Relaxed structures from a DFT study of the gas-phase oxidative addition Rh(CH2CHCH2)(CO)2 + NH3 → RhH(CH2CHCH2)(NH2)(CO)2

They can include metastable forms and fragments. Learned potentials proposed many of the starting structures.

A free molecule (5 C, 8 H, 1 N, 2 O and 1 Rh atoms, singlet), relaxed in ωB97X-D3(BJ):
17
pbc="F F F"
Rh -0.411 0.483 -0.141
C 0.056 -1.452 -0.904
H -0.128 -1.699 -1.953
H -0.387 -2.138 -0.177
C 1.335 -0.86 -0.594
H 1.959 -0.537 -1.438
C 1.669 -0.382 0.662
H 2.579 0.213 0.781
H 1.186 -0.785 1.555
C -0.029 1.388 -1.796
O 0.116 1.92 -2.789
C -0.681 2.071 0.93
O -0.904 2.967 1.591
H -1.889 0.461 -0.638
N -1.11 -0.612 1.468
H -1.363 -0.009 2.248
H -1.996 -1.03 1.196
